Relaxed structures: Pnma Sr3GeO(100) on Ia-3 Lu2O3(110)

2 cells of Sr3GeO(100) on 2 of Lu2O3(110), with [010] along [001]; the film is strained by +1.7% and +1.6% in the plane and −0.8% along its normal. The learned potential PET-MAD placed the film on the substrate, for up to three pairs of terminations. DFT then relaxed up to 6 Å on each side of the interface, with the rest of the substrate held and the rest of the film rigid, and the same atoms of each slab alone.

The interface (28 Ge, 80 Lu, 148 O and 84 Sr atoms), relaxed in r2SCAN+rVV10:
340
Lattice="5.9118 8.3605 0 -11.8235 8.3605 0 0 0 56" pbc="T T F"
Lu 1.667 4.94 6.937
O -5.064 4.956 6.942
O -3.636 7.742 6.865
O 5.231 7.742 6.865
O -6.857 9.109 6.864
O 2.011 9.109 6.864
O -8.02 13.316 6.942
Lu -1.288 13.3 6.937
O -0.438 5.33 7.032
O -3.394 13.69 7.032
Lu -1.708 7.018 7.15
Lu -7.609 11.172 7.129
Lu 1.258 11.172 7.129
Lu -4.664 15.379 7.15
O 1.951 2.932 7.206
O -1.005 11.293 7.206
O -2.59 3.157 7.257
Lu -4.771 9.493 7.31
Lu 4.097 9.493 7.31
O -5.546 11.518 7.257
Lu -4.627 6.384 8.443
Lu 4.241 6.384 8.443
O -9.61 8.266 8.474
O -0.742 8.266 8.474
O -6.918 6.172 8.604
O 1.949 6.173 8.604
Lu -1.437 4.136 8.695
Lu -4.393 12.496 8.695
O -0.464 2.188 8.759
Lu -7.423 8.334 8.778
Lu 1.444 8.334 8.778
O -3.42 10.548 8.759
O -2.495 6.112 8.872
O -5.451 14.472 8.872
O -5.255 8.445 9.135
O 3.612 8.445 9.135
Lu -10.188 10.306 9.076
Lu -1.321 10.306 9.076
O -7.92 10.463 9.119
O 0.948 10.463 9.119
Lu -1.287 7.152 10.437
Lu -4.243 15.513 10.437
O -2.499 3.146 10.485
O -4.913 5.439 10.457
O -5.455 11.506 10.485
O -7.869 13.799 10.457
Lu -1.303 1.327 10.648
O -0.446 5.077 10.578
Lu -4.259 9.687 10.648
O -3.402 13.438 10.578
O 1.973 3.367 10.738
Lu -7.19 5.506 10.67
Lu 1.678 5.506 10.67
O -0.983 11.727 10.738
O -8.06 7.6 10.821
O 0.807 7.6 10.821
O -11.003 9.106 10.834
O -2.136 9.106 10.834
Lu -4.619 3.291 10.885
Lu -7.575 11.652 10.885
Lu -1.674 4.319 12.239
O -2.252 6.504 12.244
O -5.079 8.356 12.159
O 3.788 8.356 12.159
Lu -4.63 12.679 12.239
O -5.208 14.865 12.244
O -8.164 10.13 12.394
O 0.703 10.13 12.394
Lu 1.478 2.09 12.479
Lu -4.434 6.27 12.479
Lu 4.434 6.27 12.479
Lu -1.478 10.451 12.479
O -0.704 2.41 12.564
O -3.659 10.771 12.564
O -6.615 6.037 12.714
O 2.252 6.037 12.714
Lu -7.194 8.222 12.719
Lu 1.674 8.222 12.719
O -3.788 4.185 12.799
O -6.744 12.545 12.799
Lu -1.282 0.906 14.049
Lu -4.238 9.267 14.049
O 2.123 3.41 14.125
O -0.832 4.946 14.133
O -0.832 11.77 14.125
O -3.788 13.306 14.133
O -10.852 9.18 14.21
O -1.985 9.18 14.21
Lu -1.674 7.038 14.289
Lu -7.586 11.219 14.289
Lu 1.282 11.219 14.289
Lu -4.63 15.399 14.289
O -3.927 7.134 14.445
O 4.941 7.134 14.445
O -8.419 7.459 14.368
O 0.449 7.459 14.368
Lu -7.586 5.364 14.529
Lu 1.282 5.364 14.529
O -6.361 9.409 14.453
O 2.507 9.409 14.453
O -3.659 4.094 15.779
O -6.615 12.454 15.779
O -0.971 2.046 15.864
Lu 1.282 2.229 15.859
O -3.927 10.406 15.864
Lu -1.674 10.589 15.859
O -6.361 6.411 16.014
O 2.507 6.411 16.014
Lu -1.478 4.18 16.099
Lu -7.39 8.361 16.099
Lu 1.478 8.361 16.099
Lu -4.434 12.541 16.099
O -8.419 10.31 16.184
O 0.449 10.31 16.184
Lu -4.238 6.132 16.339
O -1.985 6.315 16.334
Lu -7.194 14.492 16.339
O -4.941 14.675 16.334
O 0.704 4.267 16.419
O -2.252 12.627 16.419
Lu -4.238 2.997 17.669
O -8.419 7.312 17.745
O 0.449 7.312 17.745
Lu -7.194 11.357 17.669
O -6.361 9.262 17.83
O 2.507 9.262 17.83
O -10.852 9.587 17.753
O -1.985 9.587 17.753
Lu -1.282 1.322 17.909
Lu -7.194 5.503 17.909
Lu 1.674 5.503 17.909
Lu -4.238 9.683 17.909
O -3.927 7.541 17.988
O 4.941 7.541 17.988
O -2.123 3.414 18.065
O -5.079 4.951 18.073
Lu -10.542 7.454 18.149
Lu -1.674 7.454 18.149
O -5.079 11.775 18.065
O -8.035 13.311 18.073
O 0.802 4.204 19.415
O -2.159 12.564 19.416
Lu -7.596 8.513 19.501
Lu 1.272 8.513 19.5
O -8.165 10.682 19.488
O 0.693 10.679 19.477
O -2.231 5.943 19.642
O -5.188 14.3 19.643
Lu 1.477 2.105 19.68
Lu -4.418 6.249 19.677
Lu -1.483 10.463 19.685
Lu -7.376 14.608 19.679
O -6.609 6.608 19.799
O 2.26 6.606 19.797
O -0.703 1.86 19.934
O -3.666 10.216 19.939
Lu -1.296 4.03 19.975
Lu -4.256 12.385 19.983
O -9.726 8.354 20.057
O -0.858 8.355 20.056
Lu -7.208 5.122 21.299
Lu 1.663 5.128 21.298
O -3.739 7.554 21.349
O 5.123 7.556 21.345
O -4.986 4.984 21.354
O -6.813 9.134 21.428
O 2.059 9.133 21.416
O -7.942 13.346 21.361
O 1.969 2.973 21.624
Lu -1.634 7.053 21.586
Lu -7.593 11.209 21.595
Lu 1.275 11.205 21.581
O -0.992 11.333 21.627
Lu -4.6 15.402 21.581
O -2.501 3.269 21.664
O -5.458 11.625 21.68
O -0.488 5.21 21.79
Lu -4.652 9.536 21.771
Lu 4.207 9.535 21.756
O -3.447 13.566 21.795
Lu -4.67 6.447 22.905
Lu 4.187 6.46 22.915
O -9.58 8.274 23.008
O -0.714 8.289 23.018
O -6.844 6.215 23.127
O 2.016 6.22 23.125
O -0.443 2.178 23.178
O -3.398 10.53 23.19
Lu -10.153 10.225 23.326
Lu -1.448 4.137 23.353
Lu -1.271 10.245 23.351
Lu -4.407 12.508 23.376
Lu -7.368 8.399 23.479
O -5.213 8.4 23.495
Lu 1.503 8.417 23.514
O 3.659 8.422 23.487
O -8.062 10.498 23.59
O 0.828 10.514 23.56
O -2.854 5.727 23.668
O -5.82 14.093 23.665
Sr -1.053 0.946 25.335
Sr -4.04 9.291 25.345
Sr 2.009 5.2 25.366
Sr -6.824 5.253 25.392
Sr -3.127 5.825 26.204
Sr -6.221 14.268 26.248
Ge -3.463 12.207 26.421
Ge -0.539 3.842 26.482
O -11.016 8.199 26.681
O -2.224 8.179 26.73
Sr -9.177 10.101 26.74
O -8.042 12.401 26.727
O -5.1 4.095 26.762
Ge 2.346 7.998 26.753
Ge -6.559 8.059 26.831
Sr -0.624 10.26 26.913
Sr -3.401 2.701 27.97
Sr -9.338 6.821 28.019
Sr -0.373 7.018 28.035
Sr -6.194 11.271 28.021
Sr -0.315 0.656 28.639
Sr 2.663 4.883 28.663
Sr -6.011 5.173 28.688
Sr -3.538 8.714 28.664
Ge -6.426 14.376 30.048
O -2.062 1.876 30.101
Sr -0.788 4.098 30.072
O 0.874 6.04 30.128
O -7.977 6.062 30.137
Sr 2.541 8.024 30.119
Sr -6.876 8.401 30.141
O -5.041 10.221 30.116
Ge -0.598 10.233 30.104
Sr -3.257 12.125 30.119
Ge -9.494 10.271 30.206
Ge -3.424 5.991 30.299
Sr -3.854 2.778 31.696
Sr -9.766 6.958 31.696
Sr -0.564 7.43 31.701
Sr -6.475 11.61 31.701
Sr -0.561 1.163 32.057
Sr 2.058 4.864 32.057
Sr -6.473 5.344 32.057
Sr -3.853 9.044 32.057
Ge 2.373 8.138 33.541
Ge -3.538 12.318 33.541
O -5.004 3.95 33.645
Sr -3.206 5.81 33.611
O -10.916 8.13 33.645
O -2.05 8.135 33.643
Sr -9.118 9.991 33.611
O -7.962 12.316 33.643
Ge -0.562 3.943 33.743
Ge -6.473 8.123 33.743
Sr -0.887 10.448 33.678
Sr -6.799 14.628 33.678
Sr -3.536 2.558 35.227
Sr -9.448 6.738 35.227
Sr -0.246 7.218 35.23
Sr -6.158 11.398 35.23
Sr -0.25 0.941 35.588
Sr 2.372 4.652 35.584
Sr -6.162 5.121 35.588
Sr -3.54 8.833 35.584
Sr -0.89 4.179 37.133
Sr -6.802 8.36 37.133
Ge -0.567 10.212 37.072
Ge -6.479 14.392 37.072
O -2.051 1.865 37.174
O -7.962 6.045 37.174
O 0.907 6.042 37.174
Sr 2.704 7.901 37.211
O -5.005 10.222 37.174
Sr -3.208 12.081 37.211
Ge -3.547 6.052 37.277
Ge -9.459 10.232 37.277
Sr -3.854 2.778 38.757
Sr -9.766 6.958 38.757
Sr -0.564 7.43 38.761
Sr -6.475 11.61 38.761
Sr -0.561 1.163 39.118
Sr 2.058 4.864 39.118
Sr -6.473 5.344 39.118
Sr -3.853 9.044 39.118
Ge 2.373 8.138 40.602
Ge -3.538 12.318 40.602
O -5.004 3.95 40.706
Sr -3.206 5.81 40.672
O -10.916 8.13 40.706
O -2.05 8.135 40.704
Sr -9.118 9.991 40.672
Sr -0.887 10.448 40.739
O -7.962 12.316 40.704
Sr -6.799 14.628 40.739
Ge -0.562 3.943 40.804
Ge -6.473 8.123 40.804
Sr -3.536 2.558 42.288
Sr -9.448 6.738 42.288
Sr -0.246 7.218 42.291
Sr -6.158 11.398 42.291
Sr -0.25 0.941 42.649
Sr 2.372 4.652 42.645
Sr -6.162 5.121 42.649
Sr -3.54 8.833 42.645
Ge -0.594 10.24 44.066
Ge -6.506 14.42 44.066
O -2.043 1.848 44.22
Sr -0.845 4.148 44.228
O -7.954 6.028 44.22
O 0.926 6.046 44.219
Sr 2.718 7.899 44.228
Sr -6.757 8.329 44.228
O -4.986 10.226 44.219
Sr -3.194 12.079 44.228
Ge -3.58 6.078 44.315
Ge -9.491 10.258 44.315
Sr -3.9 2.839 45.67
Sr -9.812 7.019 45.67
Sr -0.628 7.467 45.671
Sr -6.54 11.647 45.671
Sr -0.667 1.14 46.346
Sr 2.05 4.985 46.348
Sr -6.579 5.32 46.346
Sr -3.862 9.165 46.348
Ge 2.279 8.206 47.536
Ge -3.633 12.386 47.536
Ge -0.775 4.099 47.645
Sr -3.4 5.955 47.617
Ge -6.687 8.279 47.645
Sr -9.312 10.136 47.617
O -4.887 3.795 47.707
O -10.799 7.975 47.707
O -1.865 8.07 47.707
O -7.777 12.25 47.707
Sr -0.875 10.441 47.838
Sr -6.787 14.621 47.838
Sr -3.206 2.591 49.03
Sr -9.118 6.771 49.03
Sr -0.169 6.89 49.031
Sr -6.08 11.07 49.031

The strained slab of Pnma Sr3GeO(100) alone (28 Ge, 28 O and 84 Sr atoms), relaxed in r2SCAN+rVV10:
140
Lattice="5.9118 8.3605 0 -11.8235 8.3605 0 0 0 38.4" pbc="T T F"
Sr -0.964 1.135 7.327
Sr 1.928 5.225 7.327
Sr -6.878 5.318 7.328
Sr -3.987 9.406 7.328
Sr -3.324 5.871 8.583
Sr -9.238 10.053 8.585
O -5.199 4.128 8.668
O -2.304 8.221 8.668
O -11.109 8.307 8.668
O -8.215 12.4 8.668
Ge 2.545 7.993 8.776
Sr -0.732 10.309 8.759
Ge -3.373 12.177 8.774
Sr -6.635 14.483 8.758
Ge -0.496 3.873 8.853
Ge -6.409 8.054 8.855
Sr -3.483 2.627 10.031
Sr -9.391 6.811 10.033
Sr -0.319 7.104 10.032
Sr -6.234 11.28 10.034
Sr -0.283 0.876 10.691
Sr 2.399 4.67 10.691
Sr -6.192 5.059 10.692
Sr -3.515 8.847 10.692
Sr -0.952 4.194 12.145
Sr -6.863 8.374 12.149
Ge -0.595 10.212 12.051
Ge -6.506 14.391 12.052
O -2.124 1.901 12.156
O -8.035 6.082 12.156
O 0.82 6.063 12.156
Sr 2.584 7.963 12.155
O -5.093 10.243 12.157
Sr -3.329 12.144 12.153
Ge -3.57 6.045 12.277
Ge -9.481 10.225 12.275
Sr -3.914 2.797 13.723
Sr -9.826 6.978 13.723
Sr -0.624 7.449 13.727
Sr -6.535 11.63 13.727
Sr -0.621 1.183 14.084
Sr 1.998 4.883 14.084
Sr -6.533 5.363 14.084
Sr -3.913 9.063 14.084
Sr -3.266 5.83 15.638
Ge 2.313 8.158 15.567
Sr -9.178 10.01 15.638
Ge -3.599 12.338 15.567
O -5.064 3.97 15.671
O -10.976 8.15 15.671
O -2.111 8.155 15.67
Sr -0.948 10.467 15.705
O -8.022 12.335 15.67
Sr -6.859 14.647 15.705
Ge -0.622 3.963 15.77
Ge -6.533 8.143 15.77
Sr -3.596 2.577 17.254
Sr -9.508 6.757 17.254
Sr -0.306 7.237 17.256
Sr -6.218 11.418 17.256
Sr -0.31 0.96 17.615
Sr 2.312 4.672 17.611
Sr -6.222 5.14 17.615
Sr -3.6 8.852 17.611
Ge -0.627 10.231 19.099
Ge -6.539 14.411 19.099
O -2.111 1.885 19.201
Sr -0.95 4.199 19.16
O -8.022 6.065 19.201
O 0.847 6.061 19.201
Sr 2.643 7.92 19.237
Sr -6.862 8.379 19.16
O -5.065 10.241 19.201
Sr -3.268 12.101 19.237
Ge -3.607 6.072 19.303
Ge -9.519 10.252 19.303
Sr -3.914 2.797 20.784
Sr -9.826 6.978 20.784
Sr -0.624 7.449 20.788
Sr -6.535 11.63 20.788
Sr -0.621 1.183 21.145
Sr 1.998 4.883 21.145
Sr -6.533 5.363 21.145
Sr -3.913 9.063 21.145
Ge 2.313 8.158 22.628
Ge -3.599 12.338 22.628
O -5.064 3.97 22.732
Sr -3.266 5.83 22.698
O -10.976 8.15 22.732
O -2.111 8.155 22.731
Sr -9.178 10.01 22.698
O -8.022 12.335 22.731
Ge -0.622 3.963 22.831
Ge -6.533 8.143 22.831
Sr -0.948 10.467 22.766
Sr -6.859 14.647 22.766
Sr -3.596 2.577 24.315
Sr -9.508 6.757 24.315
Sr -0.306 7.237 24.317
Sr -6.218 11.418 24.317
Sr -0.31 0.96 24.676
Sr 2.312 4.672 24.672
Sr -6.222 5.14 24.676
Sr -3.6 8.852 24.672
Ge -0.654 10.259 26.092
Ge -6.566 14.44 26.092
O -2.103 1.867 26.247
O -8.014 6.047 26.247
O 0.865 6.066 26.245
O -5.046 10.246 26.245
Sr -0.905 4.168 26.255
Ge -3.64 6.098 26.342
Sr 2.658 7.918 26.255
Sr -6.817 8.348 26.255
Ge -9.551 10.278 26.342
Sr -3.254 12.099 26.255
Sr -3.96 2.858 27.697
Sr -9.872 7.038 27.697
Sr -0.688 7.486 27.698
Sr -6.6 11.666 27.698
Sr -0.728 1.16 28.373
Sr 1.99 5.004 28.375
Sr -6.639 5.34 28.373
Sr -3.922 9.184 28.375
Sr -3.46 5.975 29.644
Ge 2.219 8.225 29.562
Sr -9.372 10.155 29.644
Ge -3.693 12.405 29.562
O -4.947 3.814 29.734
Ge -0.836 4.118 29.672
O -10.859 7.994 29.734
O -1.925 8.089 29.734
Ge -6.747 8.299 29.672
O -7.837 12.27 29.734
Sr -0.935 10.46 29.865
Sr -6.847 14.641 29.865
Sr -3.266 2.611 31.057
Sr -9.178 6.791 31.057
Sr -0.229 6.909 31.058
Sr -6.141 11.089 31.058

The interface (28 Ge, 80 Lu, 148 O and 84 Sr atoms), relaxed in r2SCAN+rVV10:
340
Lattice="5.9118 8.3605 0 -11.8235 8.3605 0 0 0 56" pbc="T T F"
O 0.826 4.126 6.796
O -2.13 12.486 6.796
O -8.106 10.649 6.88
O 0.762 10.649 6.88
O -2.43 5.718 7.018
O -6.493 6.754 7.037
O 2.374 6.754 7.037
Lu -7.642 8.573 7.026
Lu 1.225 8.573 7.026
O -5.386 14.079 7.018
Lu 1.488 2.146 7.2
Lu -4.407 6.322 7.237
Lu 4.46 6.322 7.237
Lu -1.467 10.507 7.2
O -0.664 1.874 7.387
Lu -1.201 4.028 7.378
O -9.637 8.367 7.42
O -0.769 8.367 7.42
O -3.62 10.235 7.387
Lu -4.157 12.388 7.378
Lu -7.2 5.172 8.468
Lu 1.668 5.172 8.468
O -3.788 7.588 8.75
O 5.08 7.588 8.75
O -4.957 5.049 8.779
Lu -1.661 7.018 8.798
O -6.746 9.131 8.807
O 2.121 9.131 8.807
O -7.913 13.41 8.779
Lu -4.617 15.379 8.798
Lu -7.57 11.251 8.883
Lu 1.298 11.251 8.883
O -2.498 3.281 9.046
O -0.438 5.22 9.035
O -5.454 11.641 9.046
O -3.393 13.58 9.035
Lu -1.642 1.225 9.142
O 1.997 2.998 9.078
Lu -4.598 9.585 9.142
O -0.959 11.359 9.078
O -9.585 8.261 10.398
O -0.718 8.261 10.398
O -6.9 6.208 10.476
O 1.968 6.208 10.476
Lu -4.64 6.411 10.525
Lu 4.228 6.411 10.525
O -0.435 2.232 10.67
Lu -1.466 4.191 10.742
O -3.391 10.593 10.67
Lu -4.421 12.552 10.742
O -2.509 6.129 10.817
Lu -7.395 8.357 10.757
Lu 1.472 8.357 10.757
O -5.465 14.489 10.817
Lu -10.138 10.319 10.97
Lu -1.271 10.319 10.97
O -7.888 10.516 10.977
O 0.979 10.516 10.977
O -5.194 8.432 11.082
O 3.674 8.432 11.082
Lu -10.15 7.177 12.328
Lu -1.282 7.177 12.328
O -2.507 3.132 12.404
O -4.941 5.407 12.412
O -5.463 11.492 12.404
O -7.896 13.767 12.412
O -0.449 5.082 12.489
O -3.405 13.442 12.489
Lu -1.282 1.322 12.568
O 1.985 3.361 12.647
Lu -7.194 5.503 12.568
Lu 1.674 5.503 12.568
Lu -4.238 9.683 12.568
O -0.971 11.721 12.647
O -8.035 7.595 12.724
O 0.832 7.595 12.724
O -10.991 9.131 12.732
O -2.123 9.131 12.732
Lu -4.63 3.274 12.808
Lu -7.586 11.634 12.808
Lu -1.674 4.319 14.138
O -2.252 6.504 14.143
O -5.079 8.356 14.058
O 3.788 8.356 14.058
Lu -4.63 12.679 14.138
O -5.208 14.865 14.143
O -8.164 10.13 14.293
O 0.703 10.13 14.293
Lu 1.478 2.09 14.378
Lu -4.434 6.27 14.378
Lu 4.434 6.27 14.378
Lu -1.478 10.451 14.378
O -0.704 2.41 14.463
O -3.659 10.771 14.463
O -6.615 6.037 14.613
O 2.252 6.037 14.613
Lu -7.194 8.222 14.618
Lu 1.674 8.222 14.618
O -3.788 4.185 14.698
O -6.744 12.545 14.698
Lu -1.282 0.906 15.948
Lu -4.238 9.267 15.948
O 2.123 3.41 16.024
O -0.832 4.946 16.032
O -0.832 11.77 16.024
O -3.788 13.306 16.032
O -10.852 9.18 16.109
O -1.985 9.18 16.109
Lu -1.674 7.038 16.188
Lu -7.586 11.219 16.188
Lu 1.282 11.219 16.188
Lu -4.63 15.399 16.188
O -3.927 7.134 16.344
O 4.941 7.134 16.344
O -8.419 7.459 16.267
O 0.449 7.459 16.267
Lu -7.586 5.364 16.428
Lu 1.282 5.364 16.428
O -6.361 9.409 16.352
O 2.507 9.409 16.352
O -3.659 4.094 17.678
O -6.615 12.454 17.678
O -0.971 2.046 17.763
Lu 1.282 2.229 17.758
O -3.927 10.406 17.763
Lu -1.674 10.589 17.758
O -6.361 6.411 17.913
O 2.507 6.411 17.913
Lu -1.478 4.18 17.998
Lu -7.39 8.361 17.998
Lu 1.478 8.361 17.998
Lu -4.434 12.541 17.998
O -8.419 10.31 18.083
O 0.449 10.31 18.083
Lu -4.238 6.132 18.238
O -1.985 6.315 18.233
Lu -7.194 14.492 18.238
O -4.941 14.675 18.233
O 0.704 4.267 18.318
O -2.252 12.627 18.318
O -8.434 7.324 19.647
O 0.435 7.324 19.644
O -10.844 9.539 19.622
O -1.977 9.538 19.616
Lu -7.186 11.349 19.585
Lu 1.68 11.347 19.585
O -6.354 9.252 19.733
O 2.515 9.252 19.73
Lu -1.28 1.3 19.779
Lu -7.186 5.527 19.772
Lu 1.682 5.527 19.769
Lu -4.236 9.664 19.777
O -5.087 4.938 19.938
O -3.909 7.521 19.885
O 4.959 7.52 19.886
O -8.044 13.298 19.939
O -2.108 3.429 19.986
O -5.063 11.793 19.99
Lu -1.679 7.431 20.058
Lu -4.637 15.789 20.064
O 0.804 4.175 21.263
O -2.144 12.537 21.263
Lu -7.595 8.495 21.419
Lu 1.277 8.502 21.419
O -8.162 10.665 21.383
O 0.711 10.667 21.383
O -2.217 5.954 21.626
Lu -4.435 6.222 21.637
O -6.597 6.589 21.64
O 2.269 6.59 21.635
Lu -10.317 10.428 21.571
Lu -1.441 10.435 21.561
O -5.176 14.315 21.632
Lu -7.39 14.588 21.642
O -0.684 1.835 21.795
O -3.635 10.203 21.789
Lu -1.322 4.02 21.903
Lu -4.267 12.39 21.914
O -9.731 8.358 22.018
O -0.861 8.362 22.008
Lu 1.684 5 22.983
Lu -1.263 13.35 22.995
O -5.019 4.924 23.218
O -3.83 7.559 23.227
O 5.032 7.551 23.234
O -7.987 13.286 23.22
O -6.75 9.128 23.261
O 2.122 9.126 23.261
O -2.496 3.161 23.398
Lu -1.705 7.077 23.433
Lu -4.747 9.479 23.391
Lu 4.124 9.48 23.415
O -5.452 11.518 23.404
O 1.937 2.911 23.47
Lu -7.592 11.211 23.521
Lu 1.278 11.211 23.548
O -1.022 11.257 23.466
Lu -4.654 15.427 23.454
O -0.187 5.583 23.774
O -3.15 13.914 23.759
Sr -4.857 6.401 25.261
Sr 4.002 6.358 25.269
Sr -1.944 10.692 25.522
Sr 1.076 2.369 25.553
Sr 0.277 5.81 26.297
Sr -2.524 14.083 26.358
Ge -5.307 16.149 26.512
Ge -2.341 7.766 26.575
O -6.618 7.604 26.75
O 2.271 7.553 26.772
Ge 0.578 11.95 26.791
O -0.665 3.491 26.899
Sr -5.418 9.91 26.918
O -3.689 11.832 26.873
Ge -8.178 11.883 26.851
Sr 3.724 9.703 27.032
Sr -2.547 4.619 28.049
Sr 0.543 8.933 28.019
Sr -8.475 8.751 28.056
Sr -5.373 13.209 28.065
Sr 3.174 6.435 28.679
Sr -5.509 6.733 28.671
Sr 0.644 2.949 28.811
Sr -2.521 11.039 28.788
Sr -2.066 7.535 30.118
Ge -2.321 13.989 30.135
O -3.74 5.582 30.17
O -9.64 9.776 30.196
O -0.79 9.756 30.186
Ge 3.652 9.757 30.182
Sr -7.814 11.593 30.211
Sr 0.515 11.969 30.205
O -6.71 13.925 30.179
Sr -5.502 16.228 30.181
Ge -5.194 9.716 30.278
Ge 0.593 5.675 30.37
Sr -2.295 4.201 31.761
Sr -8.206 8.381 31.761
Sr 0.994 8.854 31.765
Sr -4.917 13.034 31.765
Sr 0.997 2.587 32.121
Sr 3.613 6.29 32.121
Sr -4.915 6.767 32.121
Sr -2.299 10.47 32.121
Ge 0.683 11.859 33.605
Ge -5.229 16.039 33.605
O -0.806 3.507 33.709
Sr 0.348 5.822 33.675
O -6.718 7.687 33.709
O 2.155 7.687 33.708
Sr 3.948 9.554 33.742
Sr -5.563 10.002 33.675
O -3.757 11.867 33.708
Sr -1.964 13.734 33.742
Ge -2.293 7.693 33.808
Ge -8.205 11.873 33.808
Sr -2.608 4.427 35.292
Sr -8.52 8.607 35.292
Sr 0.689 9.082 35.294
Sr -5.223 13.263 35.294
Sr 3.309 6.515 35.649
Sr -2.603 10.695 35.649
Sr 0.684 2.806 35.653
Sr -5.228 6.986 35.653
Ge 3.619 9.777 37.136
Ge -2.293 13.957 37.136
O -3.756 5.597 37.239
Sr -1.961 7.462 37.197
O -9.668 9.777 37.239
O -0.804 9.777 37.238
Sr -7.873 11.642 37.197
O -6.716 13.957 37.238
Ge 0.69 5.582 37.341
Ge -5.222 9.762 37.341
Sr 0.349 12.091 37.275
Sr -5.562 16.271 37.275
Sr -2.295 4.201 38.822
Sr -8.206 8.381 38.822
Sr 0.994 8.854 38.826
Sr -4.917 13.034 38.826
Sr 0.997 2.587 39.182
Sr 3.613 6.29 39.182
Sr -4.915 6.767 39.182
Sr -2.299 10.47 39.182
Sr 0.348 5.822 40.736
Sr -5.563 10.002 40.736
Ge 0.683 11.859 40.666
Ge -5.229 16.039 40.666
O -0.806 3.507 40.77
O -6.718 7.687 40.77
O 2.155 7.687 40.769
Sr 3.948 9.554 40.803
O -3.757 11.867 40.769
Sr -1.964 13.734 40.803
Ge -2.293 7.693 40.868
Ge -8.205 11.873 40.868
Sr -2.608 4.427 42.353
Sr -8.52 8.607 42.353
Sr 0.689 9.082 42.355
Sr -5.223 13.263 42.355
Sr 0.684 2.806 42.713
Sr 3.309 6.515 42.709
Sr -5.228 6.986 42.713
Sr -2.603 10.695 42.709
Ge 3.654 9.762 44.13
Ge -2.258 13.942 44.13
O -3.776 5.598 44.284
Sr -2.006 7.494 44.292
O -9.687 9.778 44.284
O -0.807 9.796 44.283
Sr -7.917 11.675 44.292
Sr 0.343 12.104 44.292
O -6.718 13.976 44.283
Sr -5.569 16.284 44.292
Ge 0.725 5.559 44.379
Ge -5.187 9.74 44.379
Sr -2.222 4.177 45.735
Sr -8.134 8.358 45.735
Sr 1.051 8.805 45.735
Sr -4.861 12.985 45.735
Sr 1.011 2.479 46.41
Sr 3.73 6.322 46.413
Sr -4.901 6.659 46.41
Sr -2.182 10.502 46.413
Ge 0.778 11.792 47.6
Ge -5.133 15.973 47.6
Sr 0.55 5.688 47.682
Ge -2.075 7.543 47.709
Sr -5.362 9.868 47.682
Ge -7.987 11.724 47.709
O -0.992 3.566 47.772
O -6.903 7.746 47.772
O 2.032 7.84 47.772
O -3.88 12.02 47.772
Sr 3.937 9.563 47.902
Sr -1.975 13.744 47.902
Sr -2.687 4.749 49.095
Sr -8.598 8.929 49.095
Sr 0.354 9.046 49.095
Sr -5.558 13.226 49.095
